Relaxed structures: amorphous SiO2/HfO2 with an oxide layer of 50% Ho and 50% Mo

Each slab has the added oxide between SiO2 below and HfO2 above. Learned potentials melted, quenched and relaxed it. DFT then relaxed only its middle, for up to 12 steps.

A slab (Hf24Ho4Mo4O114Si24), relaxed in r2SCAN:
170
Lattice="10.5 0 0 0 10.5 0 0 0 30" pbc="T T F"
O 4.412 6.795 5.268
O 7.144 5.593 5.369
O 6.762 8.245 5.407
O 9.366 8.758 5.416
O 7.743 0.365 5.601
O 1.712 7.989 5.598
O 9.973 4.476 5.85
O 1.966 5.513 5.803
Si 6.051 6.814 5.782
Si 2.872 6.86 5.988
Si 7.913 9.271 5.996
O 7.751 3.126 6.146
Si 8.308 4.665 6.172
Si 0.274 8.526 6.236
O 5.55 1.588 6.277
Si 7.18 1.645 6.476
Si 0.908 4.649 6.709
O 0.64 10.018 6.727
O 3.124 0.401 6.828
O 1.903 3.441 7.232
Si 4.538 0.977 7.395
O 5.881 6.712 7.394
O 10.245 7.582 7.435
O 8.402 5.485 7.57
O 3.268 7.054 7.566
O 7.734 9.245 7.645
Si 1.796 0.036 7.698
O 4.245 4.676 7.77
O 7.498 1.3 8.055
O 0.429 5.288 8.142
Si 3.195 3.532 8.244
Si 4.544 6.226 8.152
Si 9.655 6.299 8.22
O 5.365 10.351 8.245
O 4.045 2.17 8.353
O 1.057 1.199 8.592
Si 6.973 10.341 8.603
O 2.264 9.379 8.743
O 2.66 3.808 9.731
O 4.614 6.617 9.709
O 9.21 6.679 9.691
Si 0.59 1.208 10.132
O 7.26 9.976 10.131
Si 2.585 9.652 10.332
O 10.294 2.504 10.548
O 10.242 10.388 10.647
O 2.071 0.668 10.832
O 4.115 9.749 10.842
O 1.93 8.426 11.177
Si 2.93 3.905 11.309
Si 4.544 6.357 11.303
Si 9.107 6.663 11.276
O 3.263 5.444 11.633
O 5.999 5.731 11.61
Si 7.504 9.419 11.636
O 8.15 7.911 11.658
O 4.243 3.006 11.781
O 8.535 5.214 11.83
O 0.091 6.696 11.898
O 1.77 3.261 12.177
O 4.355 7.613 12.255
Si 4.556 9.202 12.33
Si 10.063 10.415 12.291
Si 1.053 7.879 12.413
O 6.136 9.454 12.454
O 8.461 10.409 12.48
Ho 10.067 3.178 12.568
Si 7.068 5.075 12.589
O 6.749 3.484 12.666
O 0.122 9.065 12.947
O 0.372 1.126 12.964
Ho 2.708 1.435 13.121
Si 5.176 3.264 13.153
O 3.721 9.89 13.531
O 1.859 7.424 13.76
O 4.774 1.945 13.989
O 4.839 4.538 14.038
O 0.429 4.569 14.045
O 7.347 5.843 13.993
O 8.61 2.164 14.089
O 2.261 2.689 14.871
O 6.564 0.029 15.129
O 5.139 7.58 15.149
Mo 7.648 1.423 15.376
Mo 1.226 4.038 15.545
Mo 6.389 6.422 15.514
Mo 1.422 7.626 15.573
O 0.168 8.695 15.875
Ho 4.664 9.702 15.918
O 6.626 2.686 15.981
Ho 4.38 3.114 16.012
O 0.792 6.078 16.035
O -0.001 3.26 16.377
O 5.77 5.14 16.462
O 7.527 7.365 16.508
O 2.847 8.157 16.54
O 3.68 0.982 16.625
O 2.725 4.518 16.656
O 8.671 0.968 16.768
O 4.69 9.342 18.145
O 4.301 2.976 18.328
Hf 3.077 1.145 18.535
O 9.428 6.142 18.484
O 4.226 6.286 18.54
O 1.79 2.736 18.564
O 6.996 2.826 18.633
O 1.74 6.363 18.579
Hf 8.121 7.774 18.62
O 7.4 9.748 18.555
O 1.989 9.838 18.575
O 9.464 2.867 18.688
O 6.946 6.122 18.705
Hf 8.237 1.188 18.797
Hf 2.998 4.617 18.782
Hf 3.143 8.005 18.783
Hf 8.314 4.508 19.074
O 9.835 8.286 19.665
O 9.827 0.781 19.926
O 4.554 0.936 19.912
Hf 5.781 9.714 19.93
Hf 5.574 2.788 20.036
Hf 0.359 6.341 19.987
Hf 0.444 2.771 20.057
Hf 5.542 6.249 20.118
Hf 0.669 9.793 20.099
O 4.439 4.502 20.321
O 4.503 8.093 20.334
O 1.739 4.533 20.442
O 7.065 7.982 20.431
O 7.012 1.013 20.496
O 1.799 1.072 20.533
O 9.756 4.588 20.456
O 1.793 8.021 20.515
O 6.972 4.476 20.601
O 0.623 2.773 22.166
O 5.869 2.775 22.19
O 0.621 6.272 22.166
O 5.868 6.274 22.189
O 0.621 9.773 22.166
O 5.868 9.773 22.19
O 3.151 2.767 22.375
O 8.396 2.776 22.373
O 3.15 6.268 22.372
O 8.395 6.273 22.374
O 3.151 9.769 22.375
O 8.393 9.774 22.376
Hf 2.036 1.018 22.654
Hf 7.28 1.025 22.671
Hf 2.036 4.518 22.651
Hf 7.28 4.524 22.672
Hf 2.035 8.019 22.651
Hf 7.28 8.023 22.671
Hf 4.616 2.767 23.773
Hf 9.873 2.773 23.753
Hf 4.615 6.268 23.771
Hf 9.873 6.272 23.753
Hf 4.616 9.768 23.773
Hf 9.872 9.772 23.753
O 0.664 1.023 24.121
O 5.911 1.022 24.145
O 0.666 4.52 24.122
O 5.911 4.521 24.147
O 0.665 8.023 24.12
O 5.911 8.019 24.146
O 3.468 1.018 24.194
O 8.725 1.026 24.188
O 3.468 4.518 24.189
O 8.726 4.525 24.189
O 3.468 8.017 24.189
O 8.726 8.023 24.188

A slab (Hf24Ho4Mo4O114Si24), relaxed in r2SCAN:
170
Lattice="10.5 0 0 0 10.5 0 0 0 30" pbc="T T F"
O 4.008 6.889 5.3
O 0.987 2.714 5.438
O 1.86 5.415 5.426
O 1.375 8.033 5.484
O 0.278 0.039 5.631
O 5.607 4.732 5.67
O 6.736 7.254 5.685
O 9.162 8.438 5.838
Si 2.464 6.873 5.897
O 5.872 1.86 6.021
Si 5.41 6.345 5.994
Si 0.933 4.253 6.06
Si 0.179 8.973 6.137
O 9.908 4.815 6.165
Si 1.073 1.298 6.29
O 6.916 9.828 6.284
O 2.594 0.757 6.511
Si 6.163 3.413 6.488
O 7.766 3.491 6.506
Si 7.649 8.38 6.476
Si 6.219 0.589 7.018
Si 8.824 4.387 7.306
O 2.664 7.051 7.517
O 1.383 4.031 7.589
O 5.21 6.527 7.593
O 4.829 0.07 7.714
O 0.377 8.959 7.736
O 0.527 1.597 7.82
Si 3.307 0.58 7.966
O 5.564 3.476 7.988
O 8.032 5.595 7.986
O 7.292 1.156 8.13
O 7.77 8.082 8.086
Si 3.836 6.4 8.444
O 9.531 3.603 8.546
O 3.392 2.081 8.588
Si 0.557 3.048 8.568
O 3.46 4.846 8.567
Si 4.21 3.451 8.852
O 2.446 10.055 8.928
Si 8 6.826 9.079
Si 1.173 9.044 9.118
Si 7.67 1.355 9.674
O 4.111 7.274 9.739
O 1.385 7.601 9.843
O 9.349 6.86 9.981
O 0.909 3.097 10.138
O 6.752 6.836 10.117
O 0.018 9.624 10.062
O 9.231 1.229 10.179
O 7.28 2.839 10.173
O 4.595 3.483 10.43
O 6.88 0.292 10.65
Si 5.315 7.146 10.811
Si 0.235 7.012 10.871
Si 10.021 0.163 11.135
O 0.72 5.48 11.263
Si 0.248 3.933 11.392
Si 7.687 3.19 11.707
O 9.145 3.901 11.663
O 4.932 5.869 11.688
O 5.249 8.488 11.678
Si 4.908 4.27 11.816
Si 7.41 0.297 12.199
O 0.7 0.488 12.153
O 8.868 10.022 12.194
O 6.435 3.978 12.333
O 0.171 7.82 12.25
O 7.796 1.826 12.598
O 1.032 3.347 12.68
O 3.722 3.882 12.832
O 3.636 10.459 12.764
Si 4.871 9.476 12.907
O 6.336 10.187 13.212
Ho 2.245 1.526 13.404
O 3.035 6.569 13.38
Hf 2.132 4.721 13.78
Ho 0.155 9.269 13.8
O 4.61 8.534 14.23
O 5.02 1.827 14.32
O 0.002 5.227 14.402
O 0.697 0.729 14.747
Mo 3.328 7.391 14.94
O 8.716 8.694 14.936
O 2.39 3.179 14.998
O 1.967 8.487 15.115
O 7.73 1.466 15.503
O 8.114 4.636 15.608
O 2.361 5.769 15.617
Mo 5.948 1.602 15.718
Mo 9.709 5.035 15.954
Ho 9.821 1.379 16.175
O 4.535 6.942 16.282
O 0.089 3.532 16.544
O 5.233 0.252 16.659
O 5.647 3.067 16.736
O 9.992 6.796 16.694
Mo 8.445 8.475 16.658
O 10.188 9.704 16.824
Ho 2.359 4.084 16.943
O 7.237 7.183 16.933
O 7.431 9.771 17.301
Hf 5.378 6.73 18.102
O 4.143 5.098 18.291
O 9.218 4.987 18.358
O 4.199 8.511 18.399
O 9.787 1.206 18.462
O 3.192 2.905 18.511
O 9.213 8.322 18.605
Hf 5.612 10.041 18.645
Hf 5.382 3.405 18.724
Hf 10.443 6.541 18.729
O 1.492 5.325 18.779
Hf 0.239 9.895 18.752
O 5.011 1.363 19.017
O 6.479 5.237 19.138
O 2.034 0.039 19.331
O 7.281 2.843 19.404
O 6.412 8.021 19.398
O 1.217 8.083 19.355
O 7.205 10.411 19.926
Hf 8.594 1.481 20.043
Hf 8.219 4.671 19.991
Hf 3.141 1.558 20.065
Hf 2.883 4.638 20.097
Hf 3.081 8.478 20.066
Hf 8.064 8.582 20.22
O 9.283 6.594 20.501
O 3.857 6.661 20.5
O 1.89 3.035 20.635
O 4.52 3.349 20.626
O 4.301 10.058 20.588
O 9.668 10.083 20.558
O 9.482 3.18 20.653
O 3.106 1.401 22.242
O 8.357 1.404 22.231
O 3.106 4.9 22.242
O 8.36 4.906 22.228
O 3.102 8.408 22.243
O 8.356 8.414 22.228
O 0.388 1.405 22.434
O 5.634 1.402 22.436
O 0.389 4.902 22.43
O 5.634 4.905 22.429
O 0.386 8.406 22.435
O 5.632 8.405 22.43
Hf 4.521 3.153 22.723
Hf 9.774 3.153 22.713
Hf 4.52 6.654 22.723
Hf 9.775 6.654 22.712
Hf 4.518 10.153 22.726
Hf 9.772 10.156 22.716
Hf 1.858 1.401 23.828
Hf 7.112 1.403 23.819
Hf 1.857 4.899 23.826
Hf 7.111 4.905 23.813
Hf 1.856 8.403 23.829
Hf 7.109 8.405 23.815
O 3.154 3.149 24.199
O 0.71 3.154 24.25
O 5.965 3.157 24.244
O 8.405 3.155 24.184
O 0.713 6.651 24.244
O 3.155 6.652 24.199
O 5.966 6.656 24.242
O 8.407 6.657 24.181
O 0.71 10.155 24.25
O 3.154 10.152 24.204
O 5.964 10.152 24.248
O 8.405 10.156 24.191

A slab (Hf24Ho4Mo4O114Si24), relaxed in r2SCAN:
170
Lattice="10.5 0 0 0 10.5 0 0 0 30" pbc="T T F"
O 7.545 0.778 5.247
O 10.329 0.141 5.363
O 1.851 8.677 5.475
O 4.796 1.503 5.591
O 2.276 0.732 5.741
O 2.401 5.958 5.693
O 6.737 3.185 5.759
Si 8.825 0.057 5.976
Si 6.364 1.635 6.004
O 4.416 7.71 5.976
O 8.548 8.969 5.97
Si 2.773 7.508 6.128
Si 1.202 10.078 6.068
O 6.147 5.694 6.171
O 2.776 3.269 6.251
Si 3.366 1.736 6.358
O 0.393 4.509 6.707
Si 2.027 4.667 6.661
Si 6.69 4.343 6.871
O 9.346 6.672 6.912
Si 5.548 6.995 6.932
Si 8.456 7.984 7.236
O 8.212 4.478 7.414
O 6.854 7.806 7.444
O 8.913 0.657 7.508
Si 9.656 5.201 7.522
O 6.475 1.238 7.586
O 2.497 7.604 7.728
O 0.888 9.844 7.659
O 3.584 1.217 7.873
O 5.593 3.934 8.014
O 2.55 5.073 8.149
O 4.798 6.534 8.293
O 9.142 8.653 8.541
Si 7.773 1.135 8.57
Si 3.217 6.475 8.639
Si 0.05 9.358 8.961
O 10.115 5.268 9.07
O 8.263 2.523 9.245
Si 3.784 1.242 9.462
Si 5.32 3.679 9.588
O 7.355 0.179 9.796
O 5.152 2.069 9.821
O 0.871 8.254 9.846
O 10.269 0.032 10.1
O 2.521 2.042 10.087
O 3.934 4.244 10.183
O 3.061 6.731 10.183
O 3.902 10.31 10.198
O 6.61 4.246 10.39
Si 7.893 3.28 10.644
Si 10.388 4.97 10.624
O 1.303 4.24 10.831
Si 2.685 3.433 10.896
O 9.166 4.076 11.199
Si 7.24 0.559 11.379
O 10.407 6.356 11.434
Si 0.72 7.749 11.393
O 7.393 2.148 11.675
Si 3.479 7.082 11.698
O 4.549 8.291 11.745
Si 4.423 9.895 11.69
Si 10.037 10.362 11.725
O 5.884 0.001 11.989
O 8.478 10.394 12.136
O 10.412 8.875 12.183
O 2.069 7.622 12.272
O 3.1 3.132 12.429
O 3.997 5.812 12.486
O 0.324 0.987 12.602
O 3.51 10.484 12.89
Hf 3.944 4.308 13.741
O 5.911 5.028 13.993
Si 0.168 1.142 14.226
Hf 3.617 0.619 14.721
O 9.589 2.239 14.665
O 1.712 1.614 14.875
O 4.609 2.562 14.933
O 2.614 5.141 14.867
O 8.501 5.815 14.936
O 10.412 10.186 14.861
O 5.852 7.446 15.093
O 5.611 10.36 15.167
Mo 6.862 5.652 15.343
O 3.209 9.454 15.759
O 6.84 3.984 16.127
Mo 6.043 8.927 16.091
O 7.753 9.016 16.391
Ho 8.885 2.953 16.486
O 0.716 3.8 16.497
Hf 1.849 5.574 16.595
O 1.085 7.484 16.643
Ho 10.091 9.225 16.62
O 3.39 1.38 16.801
Mo 1.79 2.303 16.847
Hf 5.256 2.69 16.929
O 0.22 1.336 16.964
O 7.102 1.645 16.958
O 3.309 3.805 17.154
O 6.731 6.324 17.166
O 3.441 6.557 17.397
Hf 2.686 8.557 17.42
O 5.181 8.97 17.704
O 1.228 9.79 18.066
O 5.622 4.232 18.41
O 8.392 4.73 18.538
O 9.007 10.135 18.511
O 5.314 1.407 18.674
O 1.728 2.202 18.718
O 9.022 2.197 18.695
O 1.705 5.024 18.682
Hf 7.388 0.983 18.854
Hf 3.837 5.144 18.882
Mo 6.913 5.812 18.971
Hf 0.179 0.84 19.14
O 7.437 7.484 19.376
O 3.09 8.314 19.521
O 5.21 6.492 19.582
O 0.172 7.509 19.92
Ho 5.206 8.774 20.026
O 3.584 3.303 20.133
Ho 8.976 8.743 20.237
Hf 8.786 3.595 20.279
Hf 1.525 3.755 20.255
O 7.062 2.317 20.402
Hf 4.936 1.938 20.543
O 6.95 10.114 20.484
O 0.041 2.416 20.558
O 7.219 5.053 20.715
Hf 1.839 7.443 20.719
O 3.915 0.202 20.775
O 10.409 4.918 20.816
O 2.983 5.652 20.753
O 10.49 10.247 20.786
O 1.737 3.734 22.401
O 5.239 3.734 22.398
O 8.741 3.736 22.396
O 1.73 8.985 22.393
O 5.239 8.984 22.393
O 8.75 8.986 22.393
O 1.738 1.012 22.588
O 5.239 1.009 22.589
O 8.741 1.012 22.585
O 1.736 6.26 22.59
O 5.237 6.259 22.59
O 8.738 6.262 22.585
Hf 3.485 5.145 22.883
Hf 6.988 5.146 22.88
Hf 10.486 5.143 22.881
Hf 3.486 10.398 22.877
Hf 6.991 10.397 22.875
Hf 10.489 10.393 22.879
Hf 1.738 2.478 23.983
Hf 5.239 2.481 23.98
Hf 8.741 2.479 23.979
Hf 1.735 7.732 23.978
Hf 5.238 7.731 23.977
Hf 8.74 7.731 23.976
O 3.484 9.024 24.345
O 6.991 9.024 24.345
O 3.488 1.332 24.404
O 6.99 1.332 24.403
O 10.488 1.328 24.406
O 3.488 3.774 24.356
O 6.99 3.773 24.351
O 10.484 3.771 24.355
O 3.486 6.585 24.405
O 6.988 6.584 24.404
O 10.485 6.58 24.405
O 10.489 9.023 24.356

A slab (Hf24Ho4Mo4O114Si24), relaxed in r2SCAN:
170
Lattice="10.5 0 0 0 10.5 0 0 0 30" pbc="T T F"
O 3.939 5.173 5.239
O 6.318 6.711 5.216
O 8.316 8.392 5.395
O 9.181 1.003 5.536
O 1.421 1.264 5.47
O 1.202 4.577 5.534
O 3.978 0.631 5.671
O 8.992 4.563 5.733
O 10.44 6.802 5.742
O 5.67 9.144 5.703
O 0.269 9.429 5.671
O 6.534 1.057 5.895
Si 5.37 5.598 5.908
Si 6.825 8.054 5.977
Si 0.126 0.5 6.054
O 6.305 4.277 6.064
Si 2.709 4.539 6.127
Si 9.786 8.22 6.101
Si 10.389 5.257 6.215
Si 5.329 0.082 6.345
Si 2.78 1.459 6.339
O 3.137 3.019 6.424
Si 7.97 1.132 6.618
Si 7.769 4.099 6.723
O 8.038 2.604 7.253
O 4.993 6.322 7.308
O 2.613 5.385 7.511
O 7.034 8.044 7.606
O 0.086 0.824 7.666
O 9.595 8.329 7.716
O 8.042 10.459 7.73
O 2.591 0.856 7.84
O 10.423 5.112 7.85
O 5.168 0.045 7.968
O 7.86 4.992 8.072
Si 8.206 8.943 8.295
Si 3.793 6.082 8.352
Si 1.27 0.757 8.767
Si 9.235 4.966 8.942
O 3.178 7.561 8.851
O 1.322 9.675 9.294
O 4.236 5.22 9.614
Si 5.12 10.473 9.603
O 9.051 6.374 9.741
Si 2.61 8.799 9.771
O 1.036 1.867 9.855
O 8.606 8.955 9.852
O 3.664 9.979 10.044
O 5.285 1.48 10.24
O 9.385 3.898 10.156
O 6.051 9.262 10.262
Si 9.03 7.636 10.711
O 0.857 5.26 11.021
Si 4.584 5.41 11.185
O 3.028 2.617 11.291
O 5.451 6.789 11.329
O 2.384 8.151 11.26
Si 1.533 2.025 11.383
Si 4.632 2.39 11.458
O 10.409 7.62 11.529
Si 6.261 8.199 11.516
O 5.207 3.94 11.579
Si 10.102 4.282 11.604
O 7.791 7.655 11.779
O 1.565 0.531 12.033
O 3.226 5.736 12.028
Mo 1.558 6.644 11.972
O 0.459 2.983 12.097
O 4.838 1.516 12.798
O 9.339 5.049 12.759
O 5.925 9.034 12.87
O 1.189 6.576 13.629
O 0.042 8.982 13.669
Mo 1.118 10.309 13.717
O 2.842 9.581 13.94
O 0.015 1.157 13.994
O 7.713 0.241 14.089
Si 6.853 9.398 14.202
Hf 4.255 0.476 14.324
Ho 9.254 6.766 14.345
O 7.666 8.165 14.809
O 2.51 1.341 14.925
O 5.619 9.789 15.271
Ho 8.961 1.201 15.49
O 4.913 2.022 15.62
O 8.008 5.444 15.88
O 0.918 10.188 15.957
O 10.258 7.312 16.132
Si 1.664 1.157 16.302
O 0.471 2.278 16.383
O 7.444 2.343 16.694
O 5.991 7.106 16.888
Mo 5.756 2.227 17.131
O 5.609 4.179 17.088
Hf 0.784 8.511 17.144
O 8.547 10.38 17.109
Mo 6.806 5.574 17.161
Ho 6.638 9.164 17.316
O 2.693 4.099 17.598
O 2.51 7.746 17.605
O 5.544 0.546 17.716
O 2.499 1.018 17.651
Hf 0.883 3.506 18.02
O 0.069 5.131 18.707
O 7.582 5.638 18.712
O 10.244 1.949 18.946
O 0.044 9.303 18.86
O 4.894 2.524 18.992
O 5.035 8.852 18.984
Hf 8.911 0.303 19.053
O 4.965 5.737 19.123
Hf 3.63 7.354 19.215
Hf 3.642 4.187 19.336
O 7.569 9.335 19.347
Ho 3.669 0.219 19.362
O 7.492 1.52 19.633
O 1.872 3.286 19.878
O 2.485 5.854 20.077
O 2.636 8.8 20.137
Hf 0.558 5.561 20.582
O 1.948 0.601 20.696
Hf 0.841 9.252 20.746
Hf 0.572 2.051 20.782
Hf 6.15 2.357 20.76
Hf 6.335 5.679 20.753
Hf 6.197 8.876 20.757
O 7.248 3.961 20.938
O 7.366 7.297 21.029
O 9.868 0.293 21.11
O 5.12 0.361 21.084
O 10.447 7.395 21.101
O 4.638 3.881 21.19
O 4.789 7.373 21.175
O 10.178 3.874 21.28
O 0.739 2.115 22.857
O 5.989 2.116 22.859
O 0.739 5.624 22.854
O 5.99 5.621 22.858
O 0.741 9.122 22.856
O 5.99 9.121 22.858
O 3.462 2.125 23.052
O 8.711 2.126 23.052
O 3.462 5.624 23.053
O 8.711 5.625 23.051
O 3.462 9.124 23.051
O 8.713 9.123 23.052
Hf 4.578 0.374 23.341
Hf 9.828 0.375 23.339
Hf 4.576 3.875 23.345
Hf 9.825 3.876 23.341
Hf 4.577 7.376 23.342
Hf 9.828 7.374 23.339
Hf 1.991 2.122 24.441
Hf 7.242 2.122 24.443
Hf 1.991 5.623 24.441
Hf 7.242 5.623 24.443
Hf 1.991 9.123 24.441
Hf 7.243 9.123 24.442
O 0.698 0.374 24.813
O 5.949 0.375 24.814
O 0.699 3.876 24.81
O 5.949 3.873 24.816
O 0.698 7.376 24.813
O 5.949 7.377 24.814
O 3.139 0.374 24.865
O 8.39 0.373 24.865
O 3.139 3.873 24.868
O 8.39 3.875 24.868
O 3.139 7.373 24.866
O 8.391 7.372 24.867

A slab (Hf24Ho4Mo4O114Si24), relaxed in r2SCAN:
170
Lattice="10.5 0 0 0 10.5 0 0 0 30" pbc="T T F"
O 1.486 5.811 5.153
O 1.448 0.438 5.447
O 2.027 2.975 5.409
O 0.643 8.482 5.51
O 9.312 0.175 5.828
O 3.98 1.221 5.825
O 10.128 4.132 5.906
Si 1.259 4.335 5.867
O 6.756 0.891 5.99
Si 2.407 1.551 6.143
Si 1.515 7.2 6.062
O 5.111 9.277 6.071
Si 0.287 9.986 6.069
O 3.102 7.544 6.276
Si 5.26 0.381 6.395
Si 8.188 0.898 6.802
Si 4.492 8.036 6.954
O 8.543 2.497 7.129
O 7.865 5.227 7.083
O 5.612 6.841 7.15
Si 9.067 4.085 7.162
O 1.867 4.511 7.37
O 0.76 6.857 7.469
O 0.387 9.993 7.692
O 2.063 1.444 7.773
Si 6.961 6.324 7.948
O 5.217 0.581 7.996
O 8.077 10.421 8.147
Si 0.943 5.465 8.29
O 10.018 4.666 8.413
O 7.754 7.709 8.381
O 4.125 8.691 8.411
Si 0.948 0.635 8.694
Si 7.728 9.155 9.096
Si 4.861 9.972 9.104
O 10.415 1.797 9.319
O 6.543 5.477 9.297
O 8.161 3.375 9.633
O 1.562 5.688 9.722
O 6.255 9.379 9.679
O 1.598 10.359 9.915
Si 9.492 2.685 10.328
O 4.215 0.076 10.415
Si 7.11 4.396 10.357
O 8.658 9.064 10.426
O 5.931 3.534 11.103
O 10.196 3.859 11.288
O 8.801 1.752 11.429
Si 1.483 9.887 11.459
O 7.916 5.134 11.563
O 1.48 8.305 11.569
Ho 1.738 6.266 11.653
Si 4.222 0.084 12.029
Si 8.134 8.998 11.957
O 0.286 0.262 12.116
O 3.893 5.945 12.055
Si 9.287 4.751 12.336
O 6.98 7.911 12.3
O 2.679 10.491 12.381
O 4.757 1.534 12.462
Si 5.721 2.794 12.531
O 7.495 10.389 12.478
O 10.135 6.164 12.562
Si 8.213 1.284 12.838
O 4.906 9.357 12.803
O 9.397 8.661 12.893
O 7.075 2.345 13.268
Si 5.917 8.303 13.484
Si 0.438 0.851 13.628
O 4.997 3.845 13.583
Mo 4.085 5.421 13.732
Si 9.808 7.356 13.704
O 9.041 4.204 13.811
O 2.306 5.088 13.812
O 1.248 2.188 13.867
O 9.33 1.09 14.003
O 5.189 6.911 13.956
O 0.695 7.566 14.473
O 1.074 10.133 14.533
O 8.591 6.898 14.663
O 6.581 8.819 14.853
O 3.482 8.579 15.425
Ho 1.426 3.547 15.468
Hf 8.541 5.078 15.6
Mo 1.746 8.768 15.604
O 4.026 5.481 15.707
O 7.624 1.75 16.172
O 6.812 4.473 16.183
O 10.398 4.826 16.225
O 9.039 9.708 16.289
O 10.397 1.975 16.377
Hf 7.479 8.287 16.531
Mo 9.012 0.972 16.733
O 1.805 7.177 16.706
O 1.598 9.806 17
O 2.848 3.061 17.074
Ho 4.996 3.989 17.108
Hf 3.869 7.061 17.125
O 8.496 6.634 17.176
O 5.892 7.237 17.373
O 6.614 9.946 17.572
Ho 0.213 6.211 17.948
O 3.755 5.478 18.358
O 8.68 0.861 18.614
O 0.255 8.382 18.678
O 3.33 8.364 18.66
O 3.256 0.874 18.842
O 0.726 1.117 18.808
Hf 2.009 2.679 18.904
O 1.006 4.389 18.853
O 8.866 4.847 18.864
O 6.001 4.466 19.046
Hf 7.311 6.113 18.995
O 7.913 8.402 18.982
Hf 1.671 9.805 19.11
Mo 7.075 10.263 19.257
O 6.2 1.381 19.466
Hf 4.44 4.988 20.239
O 5.624 6.682 20.219
O 0.16 6.434 20.306
Hf 9.617 8.155 20.346
O 5.615 9.648 20.272
Hf 4.422 0.99 20.354
Hf 9.862 1.27 20.426
O 3.589 2.996 20.395
Hf 10.021 4.473 20.428
Hf 4.232 8.078 20.43
O 0.721 2.757 20.721
O 0.329 9.896 20.688
O 8.182 6.524 20.827
O 8.247 10.112 20.795
O 8.613 2.877 20.867
O 3.129 6.438 20.886
O 3.081 9.872 20.865
O 4.274 1.185 22.501
O 9.52 1.194 22.489
O 4.277 4.687 22.498
O 9.522 4.691 22.492
O 4.278 8.179 22.504
O 9.525 8.188 22.493
O 1.747 1.18 22.685
O 6.993 1.194 22.693
O 1.747 4.679 22.687
O 6.995 4.696 22.698
O 1.751 8.178 22.692
O 6.995 8.191 22.696
Hf 2.863 2.931 22.978
Hf 8.109 2.944 22.977
Hf 2.865 6.427 22.982
Hf 8.111 6.443 22.982
Hf 2.863 9.93 22.983
Hf 8.108 9.943 22.976
Hf 0.273 1.182 24.073
Hf 5.525 1.189 24.086
Hf 0.275 4.68 24.076
Hf 5.524 4.689 24.088
Hf 0.275 8.18 24.077
Hf 5.526 8.187 24.091
O 9.481 2.939 24.449
O 9.478 9.943 24.447
O 1.422 2.928 24.5
O 4.23 2.939 24.455
O 6.673 2.941 24.508
O 1.42 6.427 24.501
O 4.227 6.431 24.464
O 6.673 6.443 24.514
O 9.479 6.438 24.455
O 1.418 9.929 24.5
O 4.227 9.937 24.462
O 6.67 9.941 24.506
